Relaxed point defects in BaCa7Cu8N8 (I-4m2)

Each is one defect in a periodic cell, named by the atoms that it adds and removes. Nearby atoms may have rearranged, and its site needn't be the most stable one. Unless it was free, the lattice is the bulk crystal's, which may come from another functional.

N in place of one Ba atom (Ba3Ca28Cu32N33, charge -1, atomic moments summing to 1.4 μB), loosely relaxed in r2SCAN:
96
Lattice="-7.371 -7.371 0 7.371 -7.371 0 0 0 13.8874" pbc="T T T"
Ca -3.839 -7.377 0.018
Ba 0.012 -7.405 0.016
N 5.936 -7.718 1.025
Cu -1.629 -2.107 1.253
N -1.835 -10.891 1.648
Cu 1.817 -12.916 1.745
N 1.813 -11.055 1.696
N 1.82 -3.691 1.687
Cu 1.779 -1.821 1.707
Cu 1.949 -9.221 1.797
Cu -1.905 -5.561 1.78
Cu 1.944 -5.527 1.799
N -1.888 -3.773 1.796
Cu -1.923 -9.128 1.856
N -5.437 -7.369 1.917
N 2.037 -7.379 1.856
N -1.911 -7.342 1.929
Cu -1.893 -12.616 1.971
N 5.485 -7.024 1.986
Ca -3.758 -10.955 3.443
Ca -7.294 -7.364 3.414
Ca -3.689 -3.691 3.417
Ca -0.01 -3.696 3.438
Ca 0.037 -10.993 3.473
Ca -3.715 -7.351 3.483
Ca 0.026 -7.351 3.504
Ca 3.698 -7.343 3.502
Cu -1.828 -12.91 5.068
N -3.69 -9.109 5.116
Cu -1.836 -9.138 5.137
Cu 1.848 -9.14 5.126
N 3.698 -9.118 5.07
Cu 5.544 -9.125 5.125
Cu -5.533 -5.556 5.13
N -3.684 -5.593 5.102
Cu -1.837 -5.562 5.137
N 3.688 -5.585 5.08
Cu 1.841 -5.55 5.112
N 0.006 -12.873 5.202
N 0.009 -9.197 5.226
Cu -5.541 -9.137 5.151
N 0.003 -5.513 5.217
N -0.002 -1.848 5.183
Ca -3.699 -7.361 6.938
Ca 0.004 -7.365 6.946
Ca 3.697 -7.357 6.93
Ca 0 -14.731 6.969
Ca -0.004 -11.056 6.991
Ba -3.663 -11.049 6.97
Ba 3.695 -11.035 6.963
Ca 0.001 -3.682 6.971
N -1.857 -7.385 8.627
N 1.872 -7.383 8.635
N -5.516 -7.382 8.663
N 5.505 -7.383 8.653
Cu -1.752 -12.923 8.78
Cu 1.759 -12.923 8.78
N -1.749 -11.07 8.832
N 1.755 -11.068 8.825
Cu -1.783 -9.219 8.783
Cu 1.798 -9.218 8.781
Cu -1.789 -5.55 8.765
Cu 1.802 -5.546 8.774
N -1.745 -3.699 8.79
N 1.755 -3.697 8.816
Cu -1.742 -1.844 8.769
Cu 1.755 -1.842 8.771
Ca 0.005 -11.085 10.442
Ca -3.696 -7.384 10.415
Ca 0 -7.396 10.379
Ca 3.713 -7.392 10.399
Ca -0.004 -3.707 10.414
Ca -3.679 -3.706 10.465
Ca 3.685 -3.688 10.471
Ca -0.009 -0.035 10.597
N -0.006 -12.822 12.04
N 0.001 -9.302 12.032
N 0.003 -5.514 11.999
Cu 1.856 -5.529 12.036
N 0.011 -2.004 12.023
Cu 1.852 -9.26 12.053
N -3.688 -9.208 12.149
Cu -1.85 -9.243 12.054
N 3.692 -9.217 12.144
Cu -5.556 -5.566 12.14
N -3.697 -5.557 12.137
Cu -1.853 -5.532 12.06
Cu 5.545 -5.545 12.133
Cu 1.825 -1.854 12.146
N 3.691 -5.544 12.154
Cu -1.812 -1.913 12.199
Ca 0.011 -11.153 13.849
Ca 3.763 -7.374 13.816
Ca 0.108 -3.735 13.768
Ca -3.691 -11.027 13.866
Ca -3.734 -3.741 13.854

N in place of one Ba atom (Ba3Ca28Cu32N33, charge -3), loosely relaxed in r2SCAN:
96
Lattice="-7.371 -7.371 0 7.371 -7.371 0 0 0 13.8874" pbc="T T T"
Ca -3.796 -7.387 0.022
Ba 0.057 -7.419 0.011
Ca 4.032 -7.28 0.039
N 1.862 -11.09 1.686
Cu -5.515 -5.572 1.747
N -1.823 -3.706 1.692
N 1.823 -3.706 1.711
Cu 1.844 -1.845 1.735
Cu 1.92 -9.251 1.808
Cu -1.865 -9.24 1.84
Cu 5.55 -5.552 1.83
Cu -1.863 -5.542 1.782
Cu 1.909 -5.549 1.814
Cu -1.825 -1.854 1.829
N -5.389 -7.394 1.886
N -1.902 -7.386 1.866
N 1.926 -7.398 1.931
N -1.79 -11.042 2.128
N 5.461 -7.422 2.087
Ca -7.315 -7.398 3.367
Ca -3.665 -3.711 3.39
Ca 0.016 -3.707 3.44
Ca 0.087 -11.075 3.502
Ca -3.663 -7.398 3.452
Ca 0.016 -7.395 3.492
Ca 3.672 -7.397 3.502
Ca 3.659 -3.703 3.459
Cu -5.525 -9.184 5.128
Cu -1.822 -9.173 5.134
Cu 1.852 -9.191 5.145
N 3.697 -9.171 5.113
N -3.674 -9.142 5.114
Cu -5.495 -5.623 5.121
N -3.647 -5.628 5.076
Cu -1.802 -5.599 5.109
Cu 1.866 -5.608 5.133
N 3.716 -5.635 5.126
Cu 5.578 -5.619 5.111
Cu -1.821 -1.82 5.107
N 0.045 -12.918 5.24
N 0.03 -5.542 5.217
N 0.014 -1.884 5.223
N 0.016 -9.23 5.258
Ca -7.348 -7.392 6.934
Ca -3.665 -7.39 6.912
Ca 0.015 -7.385 6.936
Ca 3.716 -7.396 6.905
Ba -3.639 -11.084 6.951
Ca 0.02 -11.09 6.974
Ba -3.642 -3.712 6.951
Ca 0.012 -3.704 6.969
N -5.478 -7.39 8.624
N -1.833 -7.395 8.635
N 1.866 -7.391 8.595
N 5.54 -7.408 8.61
Cu -1.744 -9.229 8.75
Cu 1.809 -9.226 8.733
Cu 1.785 -5.554 8.739
Cu 1.797 -1.849 8.748
Cu -1.738 -12.942 8.767
Cu 1.807 -12.928 8.773
N -1.718 -11.08 8.772
N 1.787 -11.072 8.789
Cu -1.756 -5.564 8.774
N -1.729 -3.717 8.828
N 1.753 -3.701 8.783
Cu -1.735 -1.867 8.759
Ca -3.669 -11.028 10.414
Ca 0.027 -11.041 10.393
Ca 3.71 -7.451 10.36
Ca -3.664 -7.386 10.423
Ca 0.023 -7.389 10.386
Ca 0.028 -3.704 10.443
Ca -3.662 -3.709 10.483
Ca 0.023 -0.06 10.504
N 3.676 -5.573 11.748
N 0.052 -12.852 11.796
Cu -1.814 -12.924 12.044
N 0.023 -9.291 11.987
N 0.018 -5.478 12.037
Cu 1.871 -5.521 12.027
N 0.019 -1.96 12.028
Cu -1.828 -9.254 12.06
Cu 1.877 -9.268 12.064
Cu -5.53 -9.209 12.141
N -3.671 -9.202 12.136
N 3.718 -9.247 12.148
Cu -5.517 -5.565 12.052
Cu -1.829 -5.521 12.08
Cu -1.803 -1.847 12.121
N -3.666 -5.544 12.17
Ca -0.09 -11.385 13.846
N -2.066 -12.667 13.88
Ca -3.685 -3.684 13.878
Ca 3.695 -3.701 13.876
Ca 0.009 -3.576 13.867

N in place of one Ba atom (Ba3Ca28Cu32N33, charge -2, atomic moments summing to 0.9 μB), loosely relaxed in r2SCAN:
96
Lattice="-7.371 -7.371 0 7.371 -7.371 0 0 0 13.8874" pbc="T T T"
Ca -3.797 -7.387 0.012
Ba 0.059 -7.419 0.008
Ca 3.981 -7.275 0.011
N 1.87 -11.093 1.699
Cu -5.506 -5.571 1.747
N -1.815 -3.685 1.699
N 1.828 -3.703 1.716
Cu 1.845 -1.844 1.737
Cu 1.924 -9.251 1.805
Cu -1.869 -9.227 1.849
Cu 5.549 -5.552 1.823
Cu -1.866 -5.527 1.785
Cu 1.92 -5.547 1.809
Cu -1.824 -1.844 1.815
N -5.43 -7.394 1.862
N -1.924 -7.369 1.854
N 1.942 -7.398 1.918
N 5.485 -7.413 2.033
N -1.776 -11.033 2.111
Ca -7.311 -7.396 3.402
Ca -3.666 -3.715 3.405
Ca 0.089 -11.072 3.513
Ca -3.68 -7.398 3.453
Ca 0.019 -7.392 3.494
Ca 3.689 -7.401 3.494
Ca 0.023 -3.708 3.453
Ca 3.668 -3.7 3.462
Cu -5.523 -9.184 5.129
Cu -1.821 -9.172 5.129
Cu 1.854 -9.187 5.138
N 3.7 -9.173 5.097
N -3.674 -9.144 5.108
Cu -5.495 -5.623 5.126
N -3.647 -5.629 5.069
Cu -1.801 -5.604 5.109
Cu 1.869 -5.615 5.124
N 3.72 -5.638 5.107
Cu 5.579 -5.619 5.112
Cu -1.819 -1.821 5.109
N 0.045 -12.919 5.239
N 0.018 -9.228 5.247
N 0.033 -5.544 5.207
N 0.015 -1.883 5.213
Ca -7.347 -7.393 6.945
Ca -3.663 -7.392 6.916
Ca 0.014 -7.387 6.939
Ca 3.713 -7.397 6.903
Ba -3.646 -11.088 6.955
Ca 0.02 -11.087 6.981
Ba -3.642 -3.719 6.957
Ca 0.014 -3.708 6.973
N -5.476 -7.393 8.637
N -1.835 -7.397 8.642
N 1.867 -7.394 8.598
N 5.535 -7.409 8.604
Cu 1.806 -9.229 8.735
Cu 1.784 -5.558 8.739
Cu 1.798 -1.853 8.747
Cu -1.742 -12.944 8.766
Cu 1.808 -12.931 8.774
N -1.722 -11.082 8.781
N 1.789 -11.075 8.791
Cu -1.746 -9.232 8.757
Cu -1.755 -5.565 8.775
N -1.73 -3.718 8.827
N 1.756 -3.704 8.782
Cu -1.737 -1.867 8.755
Ca -3.673 -11.032 10.412
Ca 0.03 -11.046 10.394
Ca 3.708 -7.455 10.351
Ca -3.664 -7.388 10.42
Ca 0.025 -7.394 10.385
Ca 0.028 -3.703 10.441
Ca -3.659 -3.706 10.479
Ca 0.024 -0.068 10.497
N 0.046 -12.859 11.816
N 3.68 -5.582 11.755
N 0.021 -9.3 12.002
N 0.018 -5.478 12.048
Cu 1.873 -5.522 12.035
N 0.019 -1.96 12.039
Cu -1.829 -9.258 12.06
Cu 1.877 -9.273 12.07
Cu -5.531 -9.209 12.145
N -3.672 -9.202 12.14
Cu -5.522 -5.561 12.065
Cu 5.562 -5.569 12.064
Cu -1.831 -5.52 12.084
Cu -1.804 -1.846 12.132
N 3.716 -9.241 12.155
N -3.671 -5.545 12.174
Ca -0.09 -11.359 13.849
N -2.071 -12.657 13.88
Ca -3.676 -11.06 13.873
Ca 3.685 -11.052 13.874
Ca 0.014 -3.591 13.852

N in place of one Ca atom (Ba4Ca27Cu32N33, charge +1), loosely relaxed in r2SCAN:
96
Lattice="-7.371 -7.371 0 7.371 -7.371 0 0 0 13.8874" pbc="T T T"
Ca -3.684 -11.047 0
Ca -3.697 -7.368 0.03
Ba -0.018 -7.367 0.036
Ca 3.682 -7.366 0.031
Ba -0.023 -0.025 0.034
N -1.833 -11.037 1.647
N 1.825 -11.03 1.65
N -1.829 -3.666 1.71
N 1.821 -3.659 1.717
Cu -5.45 -9.195 1.849
Cu -1.949 -9.205 1.835
Cu 1.936 -9.197 1.836
Cu 5.434 -9.203 1.846
Cu -5.458 -5.493 1.826
Cu -1.93 -5.501 1.828
Cu 1.915 -5.493 1.829
Cu 5.436 -5.5 1.827
N -1.953 -7.352 1.89
N -5.439 -7.343 1.899
N 1.941 -7.344 1.884
N 5.426 -7.35 1.908
Ca -0.008 -11.038 3.304
Ca -3.692 -11.042 3.448
Ca 3.69 -11.041 3.45
Ca -3.694 -7.341 3.509
Ca -0.005 -7.316 3.487
Ca 3.679 -7.342 3.511
Ca -0.007 -3.668 3.46
Ca -0.006 -0.006 3.502
Cu 1.832 -12.902 5.122
Cu -1.845 -9.161 5.071
N -0.006 -9.191 5.124
Cu 1.833 -9.163 5.073
Cu 5.528 -5.534 5.117
N -0.005 -12.878 5.179
N -3.689 -9.152 5.155
N 3.678 -9.155 5.158
Cu 5.524 -9.206 5.167
N -3.694 -5.542 5.179
Cu -1.849 -5.514 5.191
N -0.004 -5.487 5.228
Cu 1.838 -5.513 5.191
N 3.684 -5.545 5.176
Cu 1.837 -1.836 5.167
N -0.005 -1.849 5.254
Ca -0.013 -10.997 6.662
Ca -3.675 -7.368 6.938
Ca 3.663 -7.366 6.938
Ca -0.003 -7.348 6.911
Ca -0.006 -0.012 6.933
Ca -0.007 -3.68 6.971
Ba -3.522 -11.028 7.062
Ba 3.507 -11.028 7.061
N -5.51 -7.386 8.637
N 5.502 -7.383 8.629
N -1.846 -7.417 8.656
N 1.837 -7.426 8.66
Cu -1.478 -9.209 8.842
Cu 1.46 -9.217 8.846
Cu -1.816 -5.557 8.758
Cu 1.8 -5.566 8.759
N -1.84 -3.706 8.789
N 1.824 -3.712 8.788
Cu -1.849 -1.852 8.776
Cu 1.844 -1.855 8.777
N 1.17 -11.088 8.946
Cu -5.566 -5.58 8.867
Cu 5.554 -5.578 8.864
N -1.194 -11.083 8.95
N -0.012 -11.655 9.176
Ca -0.006 -14.715 10.408
Ca -3.662 -7.394 10.432
Ca 3.652 -7.396 10.431
Ca -0.006 -3.687 10.406
Ca 3.653 -11.082 10.529
Ca -0.004 -7.3 10.454
Ca 3.707 -3.715 10.525
Cu -1.817 -9.301 11.927
Cu 1.808 -9.298 11.932
Cu -1.83 -12.857 11.981
Cu 1.818 -12.853 11.986
N -0.004 -9.178 12.049
Cu -1.86 -1.902 12.023
N -0.005 -1.924 11.995
Cu 1.849 -1.897 12.026
N -0.005 -12.911 12.093
N -3.673 -9.219 12.135
N 3.664 -9.219 12.135
Cu -1.859 -5.471 12.064
Cu 1.847 -5.476 12.064
N -0.005 -5.406 12.06
N -3.699 -5.54 12.15
N 3.688 -5.543 12.151
Ca -0.006 -11.051 13.677
Ca 3.671 -11.044 13.885
Ca -0.005 -3.664 13.86

N in place of one Ca atom (Ba4Ca27Cu32N33, charge +3), loosely relaxed in r2SCAN:
96
Lattice="-7.371 -7.371 0 7.371 -7.371 0 0 0 13.8874" pbc="T T T"
Ca 3.652 -7.411 0.016
Ca -3.719 -7.332 0.016
Ca -0.044 -11.058 0.055
Ca 3.627 -3.687 0.061
N -1.867 -11.058 1.699
N 1.784 -11.058 1.668
N -1.875 -3.687 1.689
N 1.789 -3.686 1.721
Cu -5.523 -9.215 1.759
Cu -1.892 -9.228 1.823
Cu 1.869 -9.225 1.831
Cu 5.506 -9.212 1.753
N -5.47 -7.368 1.783
N -1.877 -7.38 1.779
N 1.902 -7.376 1.783
N 5.494 -7.364 1.779
Cu -5.503 -5.519 1.832
Cu -1.864 -5.532 1.753
Cu 1.847 -5.529 1.759
Cu 5.479 -5.517 1.824
Ca -3.675 -7.427 3.448
Ca 3.696 -7.317 3.448
Ca -3.669 -3.686 3.402
Ca -0.005 -11.057 3.484
Ca 0.02 -7.354 3.477
Ca -0.008 -3.686 3.468
Ca 3.644 -3.687 3.488
Ca 0.02 -0.019 3.478
Cu -1.801 -9.164 5.113
Cu 1.872 -9.138 5.076
N 3.714 -9.089 5.052
Cu 5.564 -9.119 5.102
N -3.657 -5.656 5.053
Cu -5.498 -5.607 5.076
Cu -1.807 -5.625 5.101
Cu 5.57 -5.58 5.114
N 0.034 -12.879 5.233
Cu -5.505 -9.196 5.19
N -3.654 -9.196 5.181
N 0.034 -9.235 5.232
N 0.025 -5.53 5.217
Cu 1.866 -5.547 5.19
N 3.717 -5.549 5.181
N 0.025 -1.842 5.218
Ca 0.008 -14.719 6.924
Ca 0.219 -11.057 6.917
Ca -3.684 -7.378 6.917
Ca 0.009 -7.395 6.924
Ca 3.687 -7.368 6.917
Ba -3.575 -3.685 6.874
Ca 0.092 -3.687 6.948
Ba -3.418 -11.058 7.087
N 1.891 -11.057 8.668
N -1.836 -7.476 8.709
N -5.553 -7.363 8.677
N 1.819 -7.381 8.677
N 5.535 -7.269 8.711
Cu 1.832 -5.536 8.746
Cu 1.83 -1.837 8.746
Cu 1.766 -12.872 8.832
Cu 1.766 -9.243 8.832
Cu -1.749 -5.581 8.767
N -1.663 -3.687 8.781
N 1.882 -3.687 8.794
Cu -1.747 -1.793 8.767
Cu -1.576 -12.859 9.175
Cu -1.576 -9.256 9.174
N -1.205 -11.058 9.795
Ca -7.323 -7.41 10.345
Ca 0.049 -7.333 10.344
Ca -3.62 -3.686 10.342
Ca 3.633 -7.402 10.405
Ca -3.738 -7.343 10.405
Ca 0.023 -3.688 10.43
Ca 3.539 -3.686 10.569
N -0.496 -11.057 10.954
N -0.163 -12.264 11.596
N -0.162 -9.851 11.597
Cu 1.755 -12.555 11.785
Cu 1.756 -9.559 11.785
Cu -1.964 -9.248 11.942
Cu 5.407 -5.495 11.942
Cu 5.432 -9.254 12.053
N 3.554 -9.234 12.111
N -3.817 -5.509 12.11
Cu -1.939 -5.491 12.053
N -0.083 -5.511 12.062
Cu 1.769 -5.529 12.119
N -0.082 -1.864 12.062
Cu 1.769 -1.846 12.118
N -3.76 -9.203 12.186
N 3.61 -5.542 12.185
Ba -0.005 -14.549 13.777
Ba -0.002 -7.569 13.779
Ca 3.64 -11.058 13.855
Ca -0.058 -3.687 13.884

N in place of one Ca atom (Ba4Ca27Cu32N33, charge -1), loosely relaxed in r2SCAN:
96
Lattice="-7.371 -7.371 0 7.371 -7.371 0 0 0 13.8874" pbc="T T T"
Ba 0.074 -7.73 0.01
Ca 3.726 -7.358 0.022
N 1.547 -10.372 1.265
Cu -5.474 -9.261 1.738
Cu -5.202 -5.756 1.739
Cu -1.972 -5.532 1.729
Cu 1.809 -5.427 1.749
N -1.981 -3.68 1.694
N 1.68 -3.649 1.653
Cu 5.425 -9.213 1.777
N -1.876 -7.379 1.833
N 5.52 -7.366 1.844
N 1.728 -11.452 1.924
Cu -1.967 -9.238 1.88
N -5.407 -7.491 1.924
N 2.093 -7.175 1.878
Cu 5.439 -5.501 1.851
N -2.076 -11.062 1.971
Cu 1.809 -8.9 2.286
Ca -0.121 -11.014 3.423
Ca -0.077 -3.665 3.439
Ca -7.363 -7.371 3.478
Ca -3.631 -7.418 3.496
Ca -0.08 -7.255 3.51
Ca 3.78 -7.263 3.498
Ca -3.659 -3.731 3.468
Ca 3.553 -3.687 3.49
Cu 1.794 -9.153 4.913
N 3.647 -9.125 5.043
Cu -5.573 -9.161 5.143
Cu -1.864 -9.165 5.106
Cu 5.5 -9.164 5.055
N -3.721 -9.135 5.128
Cu -5.552 -5.561 5.125
N -3.701 -5.603 5.074
Cu 5.522 -5.541 5.148
N -0.012 -12.868 5.177
N -0.027 -9.19 5.236
Cu 1.815 -5.551 5.173
N 3.666 -5.578 5.155
Cu -1.859 -5.54 5.166
N -0.023 -5.479 5.216
N -0.04 -1.844 5.186
Ba 3.632 -11.015 6.942
Ca -3.709 -7.371 6.906
Ca -0.015 -7.379 6.929
Ca 3.661 -7.376 6.905
Ca 7.343 -7.361 6.91
Ba -3.698 -11.034 6.995
Ca -0.008 -11.047 6.984
Ca -0.018 -3.677 6.987
N -5.529 -7.408 8.568
N -1.89 -7.371 8.584
N 1.854 -7.382 8.577
N 5.481 -7.393 8.584
Cu -1.839 -5.537 8.693
Cu 1.79 -5.549 8.725
Cu -1.83 -1.854 8.734
Cu 1.768 -1.867 8.742
Cu -1.811 -12.923 8.762
Cu 1.778 -12.939 8.756
N -1.755 -11.07 8.804
N 1.746 -11.082 8.792
Cu -1.802 -9.212 8.778
Cu 1.775 -9.218 8.809
N -1.765 -3.697 8.795
N 1.725 -3.71 8.847
Ca -0.019 -7.255 10.306
Ca -0.017 -0.122 10.296
Ca -0.008 -11.086 10.43
Ca -3.7 -7.392 10.37
Ca 3.677 -7.369 10.391
Ca -3.677 -3.707 10.43
Ca -0.023 -3.727 10.464
Ca 3.662 -3.716 10.467
N -0.01 -9.094 11.64
N -0.004 -13.052 11.709
Cu 1.831 -9.212 11.813
Cu -1.84 -9.211 11.858
Cu -5.542 -5.543 11.902
Cu 5.542 -5.543 11.949
N -3.68 -9.228 12.128
Cu 5.502 -9.232 12.06
N -3.698 -5.568 12.109
Cu -1.851 -5.546 12.132
N -0.007 -5.499 12.133
Cu 1.844 -5.545 12.149
N -0.018 -1.949 12.089
Cu 1.838 -1.878 12.071
N 3.657 -9.204 12.152
N 3.695 -5.561 12.161
Ba 0.023 -14.589 13.849
Ca 3.499 -11.071 13.795
Ca -3.605 -7.431 13.841
Ca -0.089 -3.711 13.844
Ca -3.578 -11.062 13.875

N in place of one Ca atom (Ba4Ca27Cu32N33, charge -3), loosely relaxed in r2SCAN:
96
Lattice="-7.371 -7.371 0 7.371 -7.371 0 0 0 13.8874" pbc="T T T"
Ba 0.043 -14.516 0.01
Ca 3.564 -11.078 0.024
Ca -3.672 -7.401 0.004
Ca 3.697 -7.378 0.042
Ca -3.442 -11.052 0.06
N -1.812 -3.715 1.683
N 1.812 -3.705 1.748
Cu -1.907 -9.262 1.835
Cu -5.484 -9.234 1.799
Cu -1.831 -5.563 1.808
Cu 1.895 -5.546 1.795
Cu -1.852 -1.873 1.765
Cu 1.976 -9.247 1.922
N -5.412 -7.387 1.893
N 1.996 -7.389 1.886
N 5.489 -7.405 1.881
Cu -5.396 -5.527 1.926
N 2.042 -11.072 1.982
Cu 5.461 -5.548 1.966
N -1.774 -7.375 2.132
N -1.985 -11.116 2.171
Ca 0.04 -11.071 3.418
Ca -3.656 -7.397 3.492
Ca 0.094 -7.386 3.526
Ca 3.728 -7.395 3.486
Ca -3.554 -3.708 3.484
Ca 0.014 -3.707 3.451
Ca 3.569 -3.701 3.529
Ca 0.037 -0.041 3.48
Cu -1.819 -9.18 5.123
Cu 1.859 -9.195 5.126
Cu 5.553 -9.18 5.148
N -3.679 -9.135 5.136
N 3.71 -9.148 5.121
N 3.716 -5.655 5.143
Cu -5.493 -5.605 5.106
N -3.641 -5.637 5.126
Cu -1.792 -5.602 5.145
Cu 5.572 -5.614 5.11
N 0.04 -12.921 5.216
N 0.022 -9.251 5.248
Cu -5.526 -9.177 5.156
Cu 1.871 -5.616 5.17
N 0.041 -5.53 5.242
N 0.012 -1.87 5.215
Ca -7.358 -7.375 6.917
Ca -3.667 -7.391 6.898
Ca 0.019 -7.41 6.928
Ca 3.703 -7.4 6.919
Ba -3.63 -11.067 6.964
Ca 0.018 -11.08 6.975
Ba -3.678 -3.703 6.973
Ca 0.005 -3.701 6.982
N -5.505 -7.393 8.569
N -1.842 -7.38 8.573
N 1.881 -7.376 8.595
N 5.521 -7.413 8.601
Cu -1.782 -5.547 8.715
Cu 1.811 -5.545 8.713
Cu -1.793 -1.87 8.744
Cu 1.801 -1.858 8.705
Cu -1.761 -12.948 8.767
Cu 1.796 -12.927 8.775
N -1.717 -11.091 8.773
N 1.769 -11.072 8.82
Cu -1.742 -9.226 8.753
Cu 1.814 -9.216 8.793
N -1.73 -3.708 8.842
N 1.734 -3.704 8.79
Ca -3.668 -7.346 10.333
Ca 0.001 -7.231 10.304
Ca 0.013 -0.143 10.309
Ca -0.001 -11.074 10.432
Ca 3.695 -7.394 10.416
Ca 3.686 -3.759 10.407
Ca -3.658 -3.691 10.483
Ca 0.016 -3.693 10.473
N 0.001 -9.082 11.589
N 0.011 -13.044 11.673
N -3.743 -9.223 11.712
Cu -1.82 -12.911 11.904
Cu 1.841 -12.898 11.897
Cu 1.827 -9.228 11.873
Cu -1.857 -9.244 12
N -3.691 -5.524 12.138
Cu -1.842 -5.515 12.113
N 0.012 -5.45 12.105
Cu 1.865 -5.515 12.12
Cu -1.856 -1.862 12.14
N -0.012 -1.929 12.114
Cu 1.843 -1.876 12.075
N 3.663 -9.224 12.182
N 3.714 -5.58 12.151
N -2.207 -9.122 13.852
Ba 0.016 -7.667 13.869
Ca 0.031 -3.703 13.882

N in place of one Ca atom (Ba4Ca27Cu32N33, charge +2, atomic moments summing to 0.7 μB), loosely relaxed in r2SCAN:
96
Lattice="-7.371 -7.371 0 7.371 -7.371 0 0 0 13.8874" pbc="T T T"
Ca -0.052 -11.058 0.027
Ca 3.65 -7.407 0.016
Ca -3.721 -7.336 0.015
Ca 3.629 -3.687 0.061
N -1.859 -11.058 1.7
N 1.777 -11.057 1.663
N -1.88 -3.687 1.681
N 1.789 -3.686 1.723
Cu -1.884 -9.227 1.828
Cu 1.866 -9.226 1.833
Cu 5.508 -9.212 1.754
N -5.47 -7.367 1.786
N -1.883 -7.379 1.787
N 1.902 -7.376 1.787
N 5.488 -7.364 1.787
Cu -5.505 -5.518 1.833
Cu -1.863 -5.532 1.755
Cu 1.843 -5.529 1.764
Cu 5.488 -5.517 1.828
Cu 1.843 -1.844 1.764
Ca -3.677 -7.429 3.448
Ca 3.695 -7.316 3.448
Ca -3.671 -3.687 3.398
Ca -0.004 -11.057 3.493
Ca -7.352 -7.385 3.478
Ca 0.019 -7.36 3.478
Ca -0.01 -3.686 3.469
Ca 3.651 -3.688 3.49
N 3.712 -9.086 5.043
N -3.658 -5.659 5.044
Cu -1.801 -9.168 5.115
Cu 1.87 -9.144 5.081
Cu 5.564 -9.12 5.092
Cu -5.5 -5.6 5.081
Cu -1.807 -5.625 5.092
Cu 5.571 -5.577 5.115
N 0.034 -12.876 5.247
Cu -5.505 -9.197 5.187
N -3.654 -9.197 5.181
N 0.033 -9.237 5.247
N 0.025 -5.531 5.215
Cu 1.867 -5.547 5.188
N 3.718 -5.549 5.181
N 0.024 -1.841 5.216
Ca 0.007 -14.718 6.937
Ca -3.683 -7.375 6.924
Ca 0.007 -7.396 6.937
Ca 3.689 -7.372 6.924
Ba -3.536 -3.684 6.871
Ca 0.203 -11.058 6.984
Ca 0.088 -3.687 6.955
Ba -3.382 -11.057 7.098
N 1.951 -11.057 8.655
N -1.842 -7.465 8.697
N -5.545 -7.368 8.675
N 1.826 -7.375 8.675
N 5.529 -7.279 8.697
Cu 1.827 -5.534 8.747
Cu 1.827 -1.838 8.748
Cu 1.789 -12.876 8.825
Cu 1.788 -9.239 8.825
Cu -1.747 -5.576 8.773
N -1.646 -3.687 8.788
N 1.894 -3.686 8.791
Cu -1.746 -1.798 8.773
Cu -1.596 -12.859 9.157
Cu -1.597 -9.256 9.157
N -1.264 -11.058 9.773
Ca -7.331 -7.391 10.338
Ca 0.04 -7.353 10.338
Ca -3.621 -3.686 10.339
Ca -3.731 -7.351 10.404
Ca 3.639 -7.394 10.404
Ca 0.03 -3.687 10.433
Ca 3.556 -3.687 10.568
N -0.421 -11.057 10.888
N -0.168 -12.272 11.587
N -0.167 -9.843 11.587
Cu 1.743 -12.579 11.781
Cu 1.744 -9.535 11.781
Cu -1.965 -9.286 11.967
Cu 5.405 -5.459 11.966
N 3.548 -9.229 12.115
Cu 5.423 -9.242 12.052
N -3.824 -5.515 12.115
Cu -1.948 -5.502 12.053
N -0.092 -5.513 12.065
Cu 1.761 -5.529 12.12
N -0.092 -1.861 12.065
Cu 1.761 -1.847 12.12
N -3.771 -9.205 12.195
N 3.6 -5.54 12.195
Ba -0.009 -14.539 13.777
Ca 3.627 -11.058 13.845
Ba -0.006 -7.576 13.777
Ca -0.066 -3.687 13.88
